Relaxed surfaces of TaKN18W6Si6 (C2/m)

Miller indices refer to the conventional cell with roughly a = 5.0 Å, b = 8.7 Å, c = 16.9 Å, beta = 95.7°. A slab's termination, or an adsorbate's site, needn't be the most stable one. Unless it was free, the lattice is the bulk crystal's, which may come from another functional.

A (100) slab (5 K, 90 N, 30 Si, 5 Ta and 30 W atoms), relaxed in r2SCAN:
160
Lattice="8.6634 0 0 0 17.2923 0 0 0 29.3637" pbc="T T F"
N 4.332 15.949 6.89
W 0 15.093 7.85
W 2.91 15.193 7.867
W 5.753 15.193 7.867
Si 1.462 11.942 8.119
Si 7.202 11.942 8.119
Si 4.332 11.97 8.112
N 1.446 13.713 8.227
N 7.218 13.713 8.227
N 4.332 13.764 8.349
N 1.44 16.229 8.767
N 7.223 16.229 8.767
K 4.332 7.918 9.002
N 0 11.425 9.006
N 2.896 11.399 9.03
N 5.768 11.399 9.03
Ta 0 0.167 10.023
W 4.332 14.719 10.257
W 1.489 14.755 10.253
W 7.174 14.755 10.253
N 0 6.24 10.529
N 2.907 6.241 10.541
N 5.756 6.241 10.541
N 1.367 1.331 10.671
N 4.332 1.337 10.745
N 7.297 1.331 10.671
Si 0 11.718 10.708
Si 2.889 11.672 10.728
Si 5.775 11.672 10.728
N 0 13.438 10.905
N 2.893 13.393 10.942
N 5.77 13.393 10.942
N 1.463 3.836 11.02
N 7.2 3.836 11.02
Si 1.448 5.615 11.044
Si 7.215 5.615 11.044
N 4.332 3.816 11.073
Si 4.332 5.608 11.135
N 0 15.885 11.211
N 2.942 15.862 11.227
N 5.722 15.862 11.227
W 2.822 2.555 11.515
W 5.841 2.555 11.515
N 1.431 11.094 11.503
N 4.332 11.077 11.507
N 7.232 11.094 11.503
W 0 2.505 11.651
K 0 8.416 11.982
Ta 4.332 17.248 12.094
W 0 14.457 12.74
W 2.872 14.463 12.763
W 5.792 14.463 12.763
N 1.442 5.855 12.944
N 7.221 5.855 12.944
N 4.332 5.853 12.978
N 2.931 1.083 13.071
N 5.732 1.083 13.071
N 0 1.033 13.205
Si 1.442 11.406 13.231
Si 4.332 11.404 13.223
Si 7.221 11.406 13.231
N 2.907 3.486 13.428
N 5.756 3.486 13.428
N 1.436 13.118 13.438
N 4.332 13.117 13.415
N 7.227 13.118 13.438
N 0 3.515 13.481
Si 2.877 5.23 13.623
Si 5.787 5.23 13.623
Si 0 5.258 13.633
N 1.409 15.597 13.74
N 4.332 15.576 13.681
N 7.254 15.597 13.74
N 0 10.78 13.961
N 2.889 10.8 13.975
N 5.774 10.8 13.975
W 1.458 2.169 14.105
W 7.205 2.169 14.105
W 4.332 2.129 14.181
K 4.332 8.166 14.682
Ta 0 16.812 14.682
W 4.332 14.203 15.183
W 1.458 14.163 15.259
W 7.205 14.163 15.259
N 2.889 5.532 15.389
N 5.774 5.532 15.389
N 0 5.552 15.403
N 1.409 0.735 15.624
N 7.254 0.735 15.624
N 4.332 0.756 15.682
Si 0 11.074 15.731
Si 2.877 11.102 15.741
Si 5.787 11.102 15.741
N 1.436 3.214 15.925
N 4.332 3.215 15.949
N 7.227 3.214 15.925
N 0 12.817 15.883
N 2.907 12.846 15.936
N 5.756 12.846 15.936
Si 1.442 4.926 16.133
Si 4.332 4.928 16.141
Si 7.221 4.926 16.133
N 0 15.299 16.158
N 2.931 15.249 16.293
N 5.732 15.249 16.293
N 1.442 10.477 16.419
N 4.332 10.479 16.386
N 7.221 10.477 16.419
W 0 1.875 16.623
W 2.872 1.869 16.601
W 5.792 1.869 16.601
Ta 4.332 16.376 17.269
K 0 7.916 17.382
W 0 13.827 17.713
W 2.822 13.777 17.849
W 5.841 13.777 17.849
N 1.431 5.238 17.861
N 7.232 5.238 17.861
N 4.332 5.255 17.857
N 2.942 0.469 18.137
N 5.722 0.469 18.137
N 0 0.447 18.153
Si 4.332 10.724 18.228
Si 1.448 10.717 18.32
Si 7.215 10.717 18.32
N 1.463 12.495 18.344
N 4.332 12.516 18.291
N 7.2 12.495 18.344
N 2.893 2.939 18.421
N 5.77 2.939 18.421
N 0 2.893 18.459
Si 2.889 4.66 18.636
Si 5.775 4.66 18.636
N 4.332 14.995 18.619
Si 0 4.614 18.656
N 1.367 15.001 18.693
N 7.297 15.001 18.693
N 0 10.092 18.835
N 2.907 10.091 18.823
N 5.756 10.091 18.823
W 1.489 1.577 19.11
W 4.332 1.613 19.107
W 7.174 1.577 19.11
Ta 0 16.165 19.34
N 2.896 4.933 20.334
N 5.768 4.933 20.334
N 0 4.907 20.357
K 4.332 8.414 20.362
N 1.44 0.103 20.596
N 7.223 0.103 20.596
N 4.332 2.568 21.014
N 1.446 2.619 21.137
N 7.218 2.619 21.137
Si 1.462 4.39 21.244
Si 7.202 4.39 21.244
Si 4.332 4.362 21.252
W 2.91 1.139 21.497
W 5.753 1.139 21.497
W 0 1.239 21.513
N 4.332 0.383 22.474

A (010) slab (3 K, 54 N, 18 Si, 3 Ta and 18 W atoms), relaxed in r2SCAN:
96
Lattice="5.0016 0 0 -1.6601 17.2124 0 0 0 27.1403" pbc="T T F"
N 3.202 3.886 7.537
N 0.139 13.326 7.537
N 3.219 1.279 7.859
W 1.826 2.542 7.889
N 0.011 6.198 7.888
N 3.33 11.014 7.888
W 1.516 14.671 7.889
N 0.122 15.934 7.859
Si 3.578 5.416 8.001
Si -0.237 11.797 8.001
K -0.83 8.606 8.949
W 4.264 2.577 9.14
W -0.922 14.635 9.14
N 0.876 3.867 9.221
Si 0.886 5.599 9.181
Si 2.456 11.614 9.181
N 2.465 13.345 9.221
Ta 2.501 0 9.347
N 0.885 1.347 9.264
N 2.56 6.117 9.258
N 0.781 11.095 9.258
N 2.457 15.865 9.264
N 3.374 1.36 10.63
N 3.38 3.854 10.636
N -0.039 13.359 10.636
N -0.033 15.852 10.63
W 1.687 2.595 10.701
Si 3.401 5.568 10.698
N 0.066 6.116 10.708
N 3.276 11.097 10.708
Si -0.06 11.644 10.698
W 1.655 14.618 10.701
W 4.2 2.596 12.099
N 0.874 3.852 12.139
Si 0.889 5.555 12.12
N 2.557 6.117 12.143
N 0.784 11.096 12.143
Si 2.453 11.657 12.12
N 2.467 13.36 12.139
W -0.859 14.616 12.099
N 0.842 1.334 12.167
N 2.499 15.878 12.167
Ta 0 0 13.57
N 3.412 1.34 13.57
W 1.726 2.583 13.57
N 3.391 3.855 13.57
Si 3.404 5.554 13.57
N 0.067 6.121 13.57
K 1.671 8.606 13.57
N 3.274 11.091 13.57
Si -0.062 11.658 13.57
N -0.049 13.358 13.57
W 1.615 14.629 13.57
N -0.071 15.872 13.57
N 0.842 1.334 14.974
W 4.2 2.596 15.042
N 0.874 3.852 15.001
Si 0.889 5.555 15.02
N 2.557 6.117 14.997
N 0.784 11.096 14.997
Si 2.453 11.657 15.02
N 2.467 13.36 15.001
W -0.859 14.616 15.042
N 2.499 15.878 14.974
W 1.687 2.595 16.439
Si 3.401 5.568 16.442
N 0.066 6.116 16.432
N 3.276 11.097 16.432
Si -0.06 11.644 16.442
W 1.655 14.618 16.439
N 3.374 1.36 16.51
N 3.38 3.854 16.504
N -0.039 13.359 16.504
N -0.033 15.852 16.51
Ta 2.501 0 17.794
N 0.885 1.347 17.877
N 0.876 3.867 17.919
N 2.56 6.117 17.883
N 0.781 11.095 17.883
N 2.465 13.345 17.919
N 2.457 15.865 17.877
W 4.264 2.577 18
Si 0.886 5.599 17.959
Si 2.456 11.614 17.959
W -0.922 14.635 18
K -0.83 8.606 18.192
Si 3.578 5.416 19.139
Si -0.237 11.797 19.139
N 3.219 1.279 19.281
W 1.826 2.542 19.251
N 0.011 6.198 19.252
N 3.33 11.014 19.252
W 1.516 14.671 19.251
N 0.122 15.934 19.281
N 3.202 3.886 19.603
N 0.139 13.326 19.603

A (13-2) slab (5 K, 90 N, 30 Si, 5 Ta and 30 W atoms), relaxed in r2SCAN with the first 64 atoms held:
160
Lattice="8.6631 0 0 -1.4379 17.7107 0 0 0 28.626" pbc="T T F"
N 1.433 5.904 12.028
N 4.33 5.9 12.014
N 7.23 5.904 12.031
N 0.004 8.318 12.299
N 2.882 8.309 12.302
N 5.775 8.307 12.294
N 2.924 0.675 12.411
N 5.738 0.675 12.412
N 0 0.69 12.474
K 1.446 10.917 12.526
N 1.406 3.448 12.641
N 4.331 3.433 12.579
N 7.256 3.448 12.641
N 0.01 13.525 12.751
N 2.889 13.516 12.753
N 5.781 13.527 12.759
N 1.46 15.931 13.024
N 4.326 15.93 13.022
N 7.226 15.934 13.039
Si 1.451 14.291 13.431
Si 4.331 14.289 13.423
Si 7.23 14.29 13.425
W 0.02 17.366 13.53
W 5.767 17.364 13.53
W 2.893 17.371 13.555
Ta 0 2.356 13.742
W 4.331 5.052 13.929
W 1.458 5.059 13.953
W 7.204 5.058 13.953
Si -0.005 8.133 14.058
Si 2.893 8.134 14.06
Si 5.773 8.132 14.053
N -0.002 6.489 14.444
N 2.898 6.493 14.461
N 5.765 6.493 14.459
N 1.443 8.896 14.724
N 4.336 8.907 14.73
N 7.214 8.898 14.732
N 1.407 1.264 14.842
N 7.256 1.264 14.842
N 4.331 1.279 14.904
N -0.001 4.022 15.009
K 5.778 11.506 14.957
N 2.924 4.037 15.072
N 5.738 4.037 15.072
N 1.449 14.116 15.19
N 4.342 14.114 15.182
N 7.22 14.105 15.184
N -0.006 16.519 15.453
N 2.895 16.523 15.469
N 5.791 16.52 15.455
Si -0.001 14.879 15.853
Si 2.898 14.879 15.856
Si 5.783 14.88 15.861
W 0 0.25 15.985
W 2.873 0.243 15.961
W 5.79 0.244 15.96
Ta 4.331 2.945 16.172
W -0.001 5.641 16.359
W 2.872 5.647 16.384
W 5.789 5.648 16.383
Si 1.442 8.721 16.483
Si 4.326 8.722 16.488
Si 7.225 8.723 16.491
N 1.359 2.37 7.856
N 7.264 2.366 7.877
K 5.732 11.197 8.93
Si 5.692 6.948 8.983
Si 2.966 6.992 9.007
Ta 0.005 1.14 9.112
W 1.567 3.64 9.065
W 7.118 3.634 9.092
N -0.003 5.113 9.142
W 4.304 3.838 9.236
N 2.938 5.266 9.384
N 5.72 5.245 9.475
Si -0.002 6.73 9.5
N 7.222 7.567 9.849
N 1.438 7.567 9.858
N 4.336 7.679 9.902
N 1.364 0.065 9.971
N 7.301 0.068 9.976
N 4.334 0.09 10.104
N -0.003 2.808 10.201
N 2.91 2.824 10.296
N 5.743 2.839 10.285
N 1.454 12.888 10.438
N 4.349 12.937 10.387
N 7.208 12.911 10.385
N 0.033 15.35 10.649
N 2.896 15.376 10.675
N 5.765 15.363 10.657
Si 0.001 13.565 10.888
Si 2.895 13.584 10.904
Si 5.785 13.598 10.933
W 1.395 16.683 10.99
W 4.392 16.698 10.99
W 7.226 16.747 11.103
Ta 4.326 1.624 11.34
W 0.001 4.47 11.489
W 2.865 4.469 11.546
W 5.797 4.472 11.543
Si 1.455 7.578 11.609
Si 4.333 7.586 11.605
Si 7.205 7.593 11.605
N 1.417 7.047 16.868
N 4.329 7.049 16.873
N 7.243 7.047 16.867
N 0.002 9.436 17.099
N 5.77 9.36 17.14
N 2.889 9.356 17.163
N -0.001 1.838 17.342
N 2.927 1.843 17.288
N 5.736 1.841 17.288
N 4.331 4.633 17.507
N 7.241 4.649 17.516
N 1.423 4.651 17.523
N 0.011 14.762 17.601
N 2.888 14.754 17.602
N 5.781 14.764 17.604
K 1.49 12.091 17.714
N 1.455 17.137 17.884
N 4.329 17.125 17.889
N 7.227 17.137 17.909
Si 4.337 15.439 18.319
Si 7.225 15.443 18.32
Si 1.451 15.464 18.313
W 1.467 0.837 18.395
W 4.332 0.828 18.425
W 7.195 0.833 18.395
Ta 0.005 3.584 18.554
W 4.334 6.365 18.708
W 1.357 6.318 18.777
W 7.295 6.301 18.773
Si -0.01 9.447 18.968
Si 2.887 9.374 19.048
Si 5.777 9.369 18.993
N -0.007 7.683 19.141
N 2.904 7.498 19.313
N 5.755 7.515 19.281
N 4.342 10.004 19.528
N 1.446 10.057 19.468
N 7.198 10.068 19.479
N 1.408 2.459 19.73
N 7.255 2.456 19.729
N 4.332 2.399 19.822
N -0.009 5.193 19.764
N 1.452 15.346 20.017
N 4.338 15.329 20.032
N 7.222 15.321 20.031
N 1.44 0.002 20.472
N 4.334 0.003 20.524
N 7.221 0.006 20.461
W 2.883 1.449 20.726
W 5.78 1.452 20.726
K 5.774 12.066 20.667
W 0 1.424 20.765
Si 0.008 15.952 20.882
Si 2.889 15.952 20.892
Si 5.783 15.964 20.904

A (101) slab (5 K, 90 N, 30 Si, 5 Ta and 30 W atoms), relaxed in r2SCAN with the first 44 atoms held:
160
Lattice="8.6634 0 0 0 18.4566 0 0 0 27.3568" pbc="T T F"
Si 0 5.766 11.798
Si 2.885 5.77 11.787
Si 5.779 5.77 11.787
N 0 16.639 12.385
N 2.925 16.616 12.444
N 5.739 16.616 12.444
N 1.407 0.938 12.58
N 4.332 0.915 12.64
N 7.257 0.938 12.58
Si 1.447 11.784 13.237
Si 4.332 11.788 13.227
Si 7.216 11.784 13.237
N 1.435 3.293 13.507
N 4.332 3.286 13.526
N 7.228 3.293 13.507
W 2.873 14.848 13.534
W 5.79 14.848 13.534
W 0 14.856 13.51
N 0 5.718 13.565
N 2.893 5.713 13.554
N 5.771 5.713 13.554
K 4.332 8.326 13.678
Ta 4.332 17.554 13.678
W 0 1.795 13.847
W 2.873 1.803 13.823
W 5.79 1.803 13.823
N 0 10.933 13.792
N 2.893 10.938 13.803
N 5.771 10.938 13.803
N 1.435 13.358 13.85
N 4.332 13.365 13.831
N 7.228 13.358 13.85
Si 1.447 4.867 14.12
Si 4.332 4.863 14.13
Si 7.216 4.867 14.12
N 4.332 15.736 14.717
N 1.407 15.713 14.777
N 7.257 15.713 14.777
N 2.925 0.036 14.912
N 5.739 0.036 14.912
N 0 0.013 14.972
Si 0 10.886 15.559
Si 2.885 10.882 15.569
Si 5.779 10.882 15.569
K 4.332 9.419 7.803
N 2.914 18.286 7.781
N 5.75 18.286 7.781
N 4.332 2.707 8.056
Si 1.356 13.6 8.361
Si 7.307 13.6 8.361
Ta 4.332 0.827 8.8
N 1.438 4.906 8.84
N 7.225 4.906 8.84
N 4.332 15.429 8.782
N 0 7.398 8.937
Si 4.332 13.774 8.913
W 2.743 16.873 8.892
W 5.921 16.873 8.892
N 2.897 7.479 8.992
N 5.766 7.479 8.992
W 0 16.682 9.044
N 4.332 5.077 9.055
N 2.897 12.883 9.137
N 5.766 12.883 9.137
N 1.41 15.231 9.057
N 7.254 15.231 9.057
W 2.985 3.648 9.207
W 5.678 3.648 9.207
N 0 12.788 9.194
W 0 3.743 9.266
Si 1.458 6.732 9.337
Si 7.206 6.732 9.337
Si 4.332 6.784 9.483
N 4.332 17.585 10.051
N 0 1.829 10.212
N 2.93 1.881 10.201
N 5.733 1.881 10.201
N 1.45 17.574 10.209
N 7.213 17.574 10.209
K 0 9.283 10.842
Si 0 12.708 10.888
Si 2.874 12.667 10.878
Si 5.79 12.667 10.878
W 4.332 15.775 11.144
N 0 4.143 11.186
N 2.916 4.141 11.202
N 5.748 4.141 11.202
N 1.438 6.48 11.195
N 7.226 6.48 11.195
W 1.478 15.758 11.221
W 7.186 15.758 11.221
N 4.332 6.564 11.308
Ta 0 0.034 11.375
W 4.332 2.648 11.521
W 1.465 2.677 11.467
W 7.199 2.677 11.467
N 1.437 11.886 11.485
N 4.332 11.892 11.473
N 7.227 11.886 11.485
N 0 14.3 11.514
N 2.888 14.279 11.511
N 5.776 14.279 11.511
N 0 2.351 15.843
N 2.888 2.372 15.846
N 5.776 2.372 15.846
W 4.332 14.003 15.835
N 1.437 4.765 15.872
N 4.332 4.759 15.884
N 7.227 4.765 15.872
W 1.465 13.975 15.889
W 7.199 13.975 15.889
N 4.332 10.087 16.049
Ta 0 16.617 15.982
W 1.478 0.893 16.136
W 7.186 0.893 16.136
W 4.332 0.877 16.212
N 1.438 10.172 16.161
N 7.226 10.172 16.161
N 0 12.508 16.171
N 2.916 12.51 16.155
N 5.748 12.51 16.155
Si 0 3.944 16.469
Si 2.874 3.985 16.478
Si 5.79 3.985 16.478
K 0 7.369 16.514
N 0 14.822 17.144
N 1.45 17.533 17.148
N 7.213 17.533 17.148
N 2.93 14.77 17.155
N 5.733 14.77 17.155
N 4.332 17.522 17.305
Si 4.332 9.867 17.874
Si 1.458 9.92 18.02
Si 7.206 9.92 18.02
W 0 12.908 18.091
W 2.985 13.004 18.15
W 5.678 13.004 18.15
N 2.897 3.768 18.22
N 5.766 3.768 18.22
N 0 3.863 18.163
N 1.41 1.42 18.3
N 7.254 1.42 18.3
N 4.332 11.575 18.302
W 0 18.426 18.313
Si 4.332 2.877 18.444
N 2.897 9.173 18.365
N 5.766 9.173 18.365
N 0 9.253 18.42
N 1.438 11.745 18.517
N 7.225 11.745 18.517
W 2.743 18.235 18.465
W 5.921 18.235 18.465
N 4.332 1.223 18.575
Ta 4.332 15.825 18.557
Si 1.356 3.052 18.996
Si 7.307 3.052 18.996
N 4.332 13.944 19.3
K 4.332 7.232 19.554
N 2.914 16.822 19.576
N 5.75 16.822 19.576
